Relaxed structures: Si/Ge0.90625Sn0.09375 on Si0.72Ge0.28(001)

Each layer is strained to the substrate's lattice, and an alloy is one quasirandom cell.

A superlattice of the two layers (Ge45Si48Sn3), relaxed in r2SCAN:
96
Lattice="7.7683 0 0 0 7.7683 0 0 0 33.9188" pbc="T T T"
Si 3.889 0.004 0.648
Si 3.892 3.881 0.654
Si 7.759 3.89 0.675
Si 7.762 7.763 0.668
Si 5.821 0.001 2.01
Si 1.946 3.886 2.002
Si 5.821 3.884 2.016
Si 1.946 7.766 1.999
Si 1.943 1.942 3.353
Si 5.823 1.941 3.363
Si 1.946 5.827 3.357
Si 5.821 5.828 3.362
Si 0.001 1.941 4.707
Si 3.881 1.941 4.711
Si 0 5.826 4.706
Si 3.882 5.826 4.714
Si 0 0 6.058
Si 3.882 0 6.062
Si 0 3.884 6.058
Si 3.882 3.883 6.062
Si 1.94 0 7.411
Si 5.826 0 7.41
Si 1.94 3.884 7.411
Si 5.826 3.883 7.41
Si 1.941 1.941 8.761
Si 5.826 1.941 8.762
Si 1.941 5.826 8.761
Si 5.826 5.826 8.762
Si 0 1.941 10.114
Si 3.882 1.941 10.112
Si 0 5.826 10.113
Si 3.882 5.826 10.112
Si 0.001 3.884 11.462
Si 3.882 3.883 11.461
Si 0 7.767 11.466
Si 3.882 7.767 11.465
Si 1.942 3.883 12.816
Si 5.826 3.884 12.806
Si 1.942 7.767 12.82
Si 5.826 7.767 12.814
Si 1.941 1.943 14.173
Si 5.826 1.945 14.159
Si 1.942 5.823 14.172
Si 5.826 5.821 14.161
Si 3.892 1.945 15.511
Si 7.76 1.946 15.512
Si 3.89 5.821 15.511
Si 7.762 5.82 15.514
Ge 7.752 0.001 16.9
Ge 3.89 3.885 16.913
Ge 7.762 3.881 16.92
Ge 3.9 7.764 16.894
Ge 1.946 0.004 18.316
Ge 1.946 3.878 18.366
Ge 5.823 3.887 18.389
Ge 5.823 7.762 18.383
Ge 1.953 1.913 19.792
Ge 5.818 1.938 19.838
Ge 1.941 5.853 19.769
Ge 5.824 5.826 19.856
Ge 0.023 1.915 21.246
Ge 3.863 1.917 21.29
Ge 0.045 5.846 21.264
Ge 3.837 5.846 21.266
Ge 0.026 0.01 22.747
Ge 0.108 3.867 22.652
Ge 3.772 3.893 22.688
Ge 3.864 7.752 22.781
Sn 5.841 3.94 24.171
Ge 5.847 7.73 24.182
Ge 1.927 0.021 24.268
Ge 1.921 3.854 24.25
Ge 1.869 5.819 25.672
Ge 1.938 1.941 25.79
Ge 5.931 5.921 25.752
Sn 5.81 1.869 25.883
Ge 0.037 5.849 27.262
Sn 3.878 5.843 27.267
Ge 0.104 1.931 27.374
Ge 3.763 1.926 27.398
Ge 0.022 3.913 28.763
Ge 0.05 7.749 28.798
Ge 3.838 0.052 28.895
Ge 3.864 3.831 28.859
Ge 5.85 0.016 30.245
Ge 5.85 3.869 30.245
Ge 1.919 3.898 30.288
Ge 1.919 7.758 30.335
Ge 5.855 1.943 31.721
Ge 1.915 1.955 31.743
Ge 5.829 5.827 31.692
Ge 1.937 5.816 31.76
Ge 3.89 1.947 33.162
Ge 7.763 1.947 33.212
Ge 3.899 5.823 33.178
Ge 7.751 5.822 33.188
